Relaxed structures from a DFT study of these cases:
- F in place of one Al atom 2.1 Å below the Al/Ni-terminated NiAl(110) surface
- F in place of one Al atom 4.2 Å below the Al/Ni-terminated NiAl(110) surface

They can include metastable forms, forms that only their symmetry keeps from distorting, and reference structures, such as a clean host or a free molecule. Many lattices were held, and may come from another functional. Learned potentials proposed many of the starting structures, and made any amorphous part.

A slab (35 Al, 1 F and 36 Ni atoms), relaxed in rev-vdW-DF2 with the first 24 atoms held:
72
Lattice="8.6358 0 0 -2.8786 8.1419 0 0 0 23.7" pbc="T T F"
Ni 0 0 5.5
Al 6.237 0.678 5.5
Ni 3.838 1.357 5.5
Al 1.439 2.035 5.5
Ni -0.96 2.714 5.5
Al 5.277 3.392 5.5
Ni 2.879 4.071 5.5
Al 0.48 4.75 5.5
Ni -1.919 5.428 5.5
Al 4.318 6.106 5.5
Ni 1.919 6.785 5.5
Al -0.48 7.463 5.5
Al 4.318 0 7.535
Ni 1.919 0.678 7.535
Al -0.48 1.357 7.535
Ni 5.757 2.035 7.535
Al 3.358 2.714 7.535
Ni 0.959 3.392 7.535
Al -1.439 4.071 7.535
Ni 4.798 4.75 7.535
Al 2.399 5.428 7.535
Ni 0 6.106 7.535
Al -2.399 6.785 7.535
Ni 3.838 7.463 7.535
Ni 0.005 0.001 9.559
Al 6.24 0.671 9.566
Ni 3.847 1.358 9.564
Al 1.443 2.04 9.568
Ni 7.674 2.709 9.559
Al 5.274 3.395 9.57
Ni 2.878 4.075 9.575
Al 0.481 4.747 9.564
Ni -1.92 5.432 9.559
Al 4.315 6.11 9.566
Ni 1.917 6.783 9.571
Al -0.476 7.464 9.565
Ni 1.931 0.681 11.587
Al -0.476 1.348 11.593
Ni 5.755 2.017 11.586
Al 3.358 2.721 11.615
Ni 0.959 3.399 11.613
Al 7.195 4.07 11.577
Ni 4.782 4.771 11.601
Al 2.397 5.429 11.622
Ni 0.001 6.097 11.596
Al 6.23 6.793 11.595
Ni 3.835 7.455 11.621
Al 1.441 8.131 11.61
Al 6.239 0.68 13.638
Ni 3.858 1.341 13.636
Al 1.448 2.022 13.612
Ni -0.957 2.726 13.579
Al 5.28 3.398 13.578
Ni 6.71 5.418 13.571
Al -0.498 7.469 13.603
Ni 5.734 8.134 13.644
Ni 2.88 4.081 13.675
Al 0.505 4.76 13.661
Al 4.289 6.097 13.687
Ni 1.909 6.797 13.665
Ni 5.761 2.112 15.503
Ni 0.993 3.329 15.531
Ni 4.889 4.674 15.529
Ni -0.081 6.154 15.505
Ni 1.942 0.683 15.562
Ni 3.967 7.552 15.587
Al -0.442 1.41 15.736
Al -1.4 4.075 15.737
Al -2.371 6.777 15.741
Al 3.374 2.724 15.759
Al 1.408 8.114 15.812
F 2.476 7.475 17.063

A slab (35 Al, 1 F and 36 Ni atoms), relaxed in rev-vdW-DF2 with the first 24 atoms held:
72
Lattice="8.6358 0 0 -2.8786 8.1419 0 0 0 23.7" pbc="T T F"
Ni 0 0 5.5
Al 6.237 0.678 5.5
Ni 3.838 1.357 5.5
Al 1.439 2.035 5.5
Ni -0.96 2.714 5.5
Al 5.277 3.392 5.5
Ni 2.879 4.071 5.5
Al 0.48 4.75 5.5
Ni -1.919 5.428 5.5
Al 4.318 6.106 5.5
Ni 1.919 6.785 5.5
Al -0.48 7.463 5.5
Al 4.318 0 7.535
Ni 1.919 0.678 7.535
Al -0.48 1.357 7.535
Ni 5.757 2.035 7.535
Al 3.358 2.714 7.535
Ni 0.959 3.392 7.535
Al -1.439 4.071 7.535
Ni 4.798 4.75 7.535
Al 2.399 5.428 7.535
Ni 0 6.106 7.535
Al -2.399 6.785 7.535
Ni 3.838 7.463 7.535
Al 6.238 0.678 9.57
Ni 3.84 1.359 9.574
Al 1.438 2.038 9.563
Ni -0.963 2.725 9.561
Al 5.273 3.397 9.567
Ni 2.875 4.074 9.571
Al 0.482 4.756 9.566
Ni -1.916 5.428 9.561
Al 4.319 6.103 9.564
Ni 1.931 6.784 9.569
Al -0.471 7.459 9.567
Ni -2.874 8.133 9.554
Ni 1.93 0.678 11.581
Al 8.153 1.352 11.568
Ni 5.741 2.046 11.594
Al 3.353 2.727 11.612
Ni 0.946 3.406 11.6
Al 7.189 4.08 11.603
Ni 4.783 4.757 11.611
Al 2.394 5.427 11.623
Ni 0.007 6.1 11.617
Al -2.397 6.78 11.595
Ni 3.845 7.438 11.601
Al 1.444 8.132 11.618
Ni 8.633 0.002 13.588
Al 6.238 0.669 13.581
Ni 3.844 1.386 13.639
Al 1.431 2.019 13.59
Ni 7.667 2.695 13.573
Al 5.273 3.401 13.643
Ni 6.689 5.433 13.634
Al -0.483 7.479 13.613
Ni 2.87 4.056 13.666
Al 0.495 4.758 13.676
Al 4.287 6.093 13.678
Ni 1.92 6.773 13.683
Ni 5.803 1.97 15.504
Ni 0.935 3.267 15.503
Ni -0.048 6.194 15.54
Ni 3.85 7.56 15.529
Ni 1.939 0.706 15.557
Ni 4.953 4.79 15.587
Al -1.38 4.057 15.702
Al -2.377 6.839 15.744
Al 4.328 0 15.759
Al -0.466 1.346 15.773
Al 3.328 2.726 15.815
F 3.758 3.898 17.063

A slab (35 Al, 1 F and 36 Ni atoms), relaxed in rev-vdW-DF2 with the first 24 atoms held:
72
Lattice="8.6358 0 0 -2.8786 8.1419 0 0 0 23.7" pbc="T T F"
Ni 0 0 5.5
Al 6.237 0.678 5.5
Ni 3.838 1.357 5.5
Al 1.439 2.035 5.5
Ni -0.96 2.714 5.5
Al 5.277 3.392 5.5
Ni 2.879 4.071 5.5
Al 0.48 4.75 5.5
Ni -1.919 5.428 5.5
Al 4.318 6.106 5.5
Ni 1.919 6.785 5.5
Al -0.48 7.463 5.5
Al 4.318 0 7.535
Ni 1.919 0.678 7.535
Al -0.48 1.357 7.535
Ni 5.757 2.035 7.535
Al 3.358 2.714 7.535
Ni 0.959 3.392 7.535
Al -1.439 4.071 7.535
Ni 4.798 4.75 7.535
Al 2.399 5.428 7.535
Ni 0 6.106 7.535
Al -2.399 6.785 7.535
Ni 3.838 7.463 7.535
Al 6.239 0.653 9.53
Al 4.306 6.128 9.529
Ni 0.007 0.006 9.569
Ni 3.825 1.346 9.568
Al 1.441 2.041 9.581
Ni 7.661 2.705 9.59
Al 5.271 3.389 9.566
Ni 2.861 4.071 9.565
Al 0.477 4.748 9.575
Ni 6.702 5.422 9.596
Ni 1.896 6.774 9.557
Al -0.485 7.457 9.582
Ni 5.761 1.886 11.478
Ni 4.701 4.866 11.473
Ni 1.955 0.702 11.619
Al -0.436 1.365 11.622
Al 3.421 2.74 11.614
Ni 0.967 3.404 11.647
Al -1.393 4.079 11.586
Al 2.394 5.444 11.605
Al -2.358 6.806 11.623
Ni 3.869 7.471 11.585
Al 1.455 8.123 11.603
Ni 0.009 6.091 11.661
F 6.147 3.734 12.993
Ni 0.13 0.042 13.642
Al 6.349 0.722 13.618
Ni 3.992 1.426 13.621
Ni 3.019 4.118 13.616
Al 4.428 6.134 13.616
Ni 2.043 6.826 13.636
Al 1.61 2.07 13.678
Al 0.609 4.783 13.692
Al -0.327 7.562 13.686
Ni -0.688 2.621 13.77
Ni -1.761 5.679 13.788
Ni 5.944 2.126 15.508
Ni 4.999 4.821 15.524
Ni 4.008 7.514 15.549
Ni 2.116 0.761 15.643
Ni 1.155 3.446 15.621
Ni 0.184 6.186 15.615
Al 3.584 2.808 15.703
Al 4.512 0.076 15.77
Al -0.3 1.393 15.849
Al -1.255 4.134 15.795
Al 2.58 5.483 15.774
Al -2.231 6.89 15.857

A slab (35 Al, 1 F and 36 Ni atoms), relaxed in rev-vdW-DF2 with the first 24 atoms held:
72
Lattice="8.6358 0 0 -2.8786 8.1419 0 0 0 23.7" pbc="T T F"
Ni 0 0 5.5
Al 6.237 0.678 5.5
Ni 3.838 1.357 5.5
Al 1.439 2.035 5.5
Ni -0.96 2.714 5.5
Al 5.277 3.392 5.5
Ni 2.879 4.071 5.5
Al 0.48 4.75 5.5
Ni -1.919 5.428 5.5
Al 4.318 6.106 5.5
Ni 1.919 6.785 5.5
Al -0.48 7.463 5.5
Al 4.318 0 7.535
Ni 1.919 0.678 7.535
Al -0.48 1.357 7.535
Ni 5.757 2.035 7.535
Al 3.358 2.714 7.535
Ni 0.959 3.392 7.535
Al -1.439 4.071 7.535
Ni 4.798 4.75 7.535
Al 2.399 5.428 7.535
Ni 0 6.106 7.535
Al -2.399 6.785 7.535
Ni 3.838 7.463 7.535
Al 6.225 0.691 9.571
Ni 3.831 1.366 9.575
Al 1.437 2.032 9.565
Ni 7.674 2.716 9.551
Al 5.276 3.394 9.564
Ni 2.88 4.06 9.573
Al 0.486 4.749 9.563
Ni -1.909 5.428 9.556
Al 4.322 6.089 9.572
Ni 1.925 6.787 9.574
Al -0.48 7.469 9.568
Ni 5.742 8.138 9.56
Al 4.308 0.031 11.61
Ni 1.901 0.693 11.614
Al 8.141 1.363 11.586
Ni 5.743 2.07 11.606
Al 3.376 2.719 11.635
Ni 0.965 3.382 11.598
Al 7.188 4.072 11.587
Ni 4.816 4.714 11.617
Al 2.417 5.4 11.608
Ni 0.024 6.108 11.59
Al 6.24 6.774 11.581
Ni 3.825 7.458 11.573
Al 6.227 0.7 13.564
Al 1.404 2.037 13.648
Ni 7.633 2.751 13.571
Al 0.505 4.751 13.607
Ni 6.717 5.396 13.577
Al 4.321 6.085 13.569
Ni 1.924 6.791 13.577
Al -0.477 7.458 13.603
Ni 5.748 8.126 13.579
Ni 3.826 1.429 13.68
Ni 2.929 4.006 13.677
Ni 5.717 2.153 15.333
Ni 4.838 4.63 15.338
Ni 1.897 0.616 15.521
Ni 0.935 3.433 15.536
Ni 0.01 6.116 15.533
Ni 3.845 7.474 15.47
Al 4.35 0.008 15.695
Al 8.117 1.376 15.689
Al -1.434 4.081 15.703
Al 2.432 5.446 15.701
Al 6.208 6.737 15.701
Al 3.36 2.712 16.001
F 3.3 2.613 17.699

A slab (35 Al, 1 F and 36 Ni atoms), relaxed in rev-vdW-DF2 with the first 24 atoms held:
72
Lattice="8.6358 0 0 -2.8786 8.1419 0 0 0 23.7" pbc="T T F"
Ni 0 0 5.5
Al 6.237 0.678 5.5
Ni 3.838 1.357 5.5
Al 1.439 2.035 5.5
Ni -0.96 2.714 5.5
Al 5.277 3.392 5.5
Ni 2.879 4.071 5.5
Al 0.48 4.75 5.5
Ni -1.919 5.428 5.5
Al 4.318 6.106 5.5
Ni 1.919 6.785 5.5
Al -0.48 7.463 5.5
Al 4.318 0 7.535
Ni 1.919 0.678 7.535
Al -0.48 1.357 7.535
Ni 5.757 2.035 7.535
Al 3.358 2.714 7.535
Ni 0.959 3.392 7.535
Al -1.439 4.071 7.535
Ni 4.798 4.75 7.535
Al 2.399 5.428 7.535
Ni 0 6.106 7.535
Al -2.399 6.785 7.535
Ni 3.838 7.463 7.535
Ni -2.878 8.138 9.541
Al 6.236 0.68 9.585
Ni 3.841 1.375 9.578
Al 1.444 2.034 9.563
Ni -0.956 2.727 9.573
Al 5.278 3.399 9.571
Ni 2.88 4.063 9.564
Al 0.48 4.75 9.565
Ni -1.914 5.425 9.558
Al 4.32 6.098 9.568
Ni 1.921 6.78 9.563
Al -0.473 7.469 9.558
Ni 1.942 0.686 11.596
Al 8.155 1.338 11.564
Ni 5.742 2.064 11.616
Al 3.394 2.738 11.646
Ni 0.956 3.383 11.584
Al 7.156 4.068 11.628
Ni 4.798 4.767 11.619
Al 2.399 5.425 11.593
Ni 0.003 6.115 11.588
Al -2.393 6.793 11.572
Ni 3.856 7.41 11.614
Al 1.451 8.136 11.592
Al 6.231 0.67 13.545
Ni 3.861 1.345 13.622
Al 1.407 2.013 13.606
Ni 7.644 2.66 13.559
Ni 2.784 4.066 13.614
Al 0.456 4.751 13.596
Ni -1.889 5.496 13.579
Ni 1.95 6.77 13.624
Al -0.456 7.483 13.642
Ni 5.734 8.109 13.575
Ni 5.235 3.48 13.737
Al 4.36 5.936 13.774
Ni 5.795 1.889 15.48
Ni 0.883 3.38 15.479
Al 7.054 4.026 15.537
Ni 3.811 7.532 15.489
Ni 1.963 0.76 15.561
Al 3.517 2.83 15.617
Ni -0.067 6.052 15.569
Al -2.396 6.862 15.704
Al -0.472 1.351 15.763
Al 2.373 5.438 15.758
Al 1.42 8.103 15.795
F 3.407 4.264 16.83

A slab (35 Al, 1 F and 36 Ni atoms), relaxed in rev-vdW-DF2 with the first 24 atoms held:
72
Lattice="8.6358 0 0 -2.8786 8.1419 0 0 0 23.7" pbc="T T F"
Ni 0 0 5.5
Al 6.237 0.678 5.5
Ni 3.838 1.357 5.5
Al 1.439 2.035 5.5
Ni -0.96 2.714 5.5
Al 5.277 3.392 5.5
Ni 2.879 4.071 5.5
Al 0.48 4.75 5.5
Ni -1.919 5.428 5.5
Al 4.318 6.106 5.5
Ni 1.919 6.785 5.5
Al -0.48 7.463 5.5
Al 4.318 0 7.535
Ni 1.919 0.678 7.535
Al -0.48 1.357 7.535
Ni 5.757 2.035 7.535
Al 3.358 2.714 7.535
Ni 0.959 3.392 7.535
Al -1.439 4.071 7.535
Ni 4.798 4.75 7.535
Al 2.399 5.428 7.535
Ni 0 6.106 7.535
Al -2.399 6.785 7.535
Ni 3.838 7.463 7.535
Ni 0.028 0.022 9.541
Al 6.244 0.655 9.531
Al 4.31 6.132 9.532
Ni 3.856 1.348 9.558
Al 1.493 2.058 9.629
Ni -0.944 2.706 9.557
Al 5.258 3.385 9.581
Ni 2.884 4.091 9.554
Al 0.48 4.74 9.574
Ni -1.914 5.432 9.562
Ni 1.907 6.778 9.565
Al -0.477 7.472 9.574
Ni 5.876 1.912 11.501
Ni 4.811 4.917 11.501
Al 4.261 0.003 11.604
Ni 1.89 0.657 11.64
Al 8.16 1.329 11.59
Ni 0.899 3.394 11.637
Al 7.144 4.047 11.585
Al 2.352 5.388 11.602
Ni -0.047 6.088 11.606
Al 6.21 6.814 11.587
Ni 3.783 7.446 11.594
F 3.955 2.941 12.373
Al 6.103 0.619 13.634
Ni 7.514 2.653 13.6
Ni 6.533 5.367 13.602
Al 4.169 6.074 13.636
Ni 1.764 6.732 13.623
Ni 5.614 8.097 13.635
Al 1.321 2 13.652
Al 5.165 3.348 13.659
Al 0.28 4.713 13.666
Al -0.647 7.373 13.671
Ni 3.667 1.11 13.766
Ni 2.582 4.159 13.762
Ni 4.592 4.678 15.548
Ni 1.721 0.614 15.597
Ni 5.55 1.959 15.554
Ni 0.751 3.324 15.589
Ni -0.21 6.03 15.615
Ni 3.656 7.409 15.578
Al 7.966 1.297 15.776
Al 3.164 2.653 15.763
Al 6.996 3.999 15.794
Al 2.193 5.387 15.823
Al 6.041 6.716 15.781
Al 1.255 8.044 15.825

A slab (35 Al, 1 F and 36 Ni atoms), relaxed in rev-vdW-DF2 with the first 24 atoms held:
72
Lattice="8.6358 0 0 -2.8786 8.1419 0 0 0 23.7" pbc="T T F"
Ni 0 0 5.5
Al 6.237 0.678 5.5
Ni 3.838 1.357 5.5
Al 1.439 2.035 5.5
Ni -0.96 2.714 5.5
Al 5.277 3.392 5.5
Ni 2.879 4.071 5.5
Al 0.48 4.75 5.5
Ni -1.919 5.428 5.5
Al 4.318 6.106 5.5
Ni 1.919 6.785 5.5
Al -0.48 7.463 5.5
Al 4.318 0 7.535
Ni 1.919 0.678 7.535
Al -0.48 1.357 7.535
Ni 5.757 2.035 7.535
Al 3.358 2.714 7.535
Ni 0.959 3.392 7.535
Al -1.439 4.071 7.535
Ni 4.798 4.75 7.535
Al 2.399 5.428 7.535
Ni 0 6.106 7.535
Al -2.399 6.785 7.535
Ni 3.838 7.463 7.535
Ni 3.929 1.25 9.47
Ni 2.875 4.207 9.47
Ni 8.629 0.004 9.598
Al 6.234 0.653 9.571
Al 1.378 2.018 9.552
Ni 7.662 2.703 9.594
Al 5.222 3.371 9.577
Al 0.429 4.742 9.585
Ni 6.677 5.413 9.566
Al 4.291 6.122 9.569
Ni 1.881 6.774 9.578
Al -0.521 7.439 9.587
F 2.531 2.409 10.912
Al 8.017 1.313 11.631
Ni 5.62 1.971 11.591
Al 7.002 4.033 11.62
Ni 4.628 4.698 11.594
Al 2.257 5.364 11.612
Ni -0.144 6.056 11.639
Al 6.07 6.687 11.63
Ni 3.689 7.413 11.621
Al 1.293 8.111 11.613
Ni 1.717 0.434 11.737
Ni 0.648 3.457 11.732
Al 6.044 0.622 13.639
Ni 3.634 1.255 13.645
Ni 7.465 2.659 13.645
Al 5.018 3.298 13.585
Ni 2.655 4.019 13.642
Al 4.118 6.026 13.644
Ni 1.732 6.723 13.637
Ni 5.558 8.065 13.646
Al 1.259 1.973 13.658
Al 0.269 4.708 13.713
Ni 6.496 5.337 13.665
Al -0.673 7.363 13.717
Ni 1.706 0.617 15.609
Ni 5.553 1.986 15.554
Ni 0.754 3.311 15.607
Ni 4.602 4.655 15.561
Ni -0.196 6.035 15.638
Ni 3.636 7.395 15.562
Al 7.946 1.283 15.778
Al 3.157 2.642 15.763
Al 6.99 4 15.798
Al 2.208 5.354 15.773
Al 6.026 6.709 15.796
Al 1.248 8.083 15.77
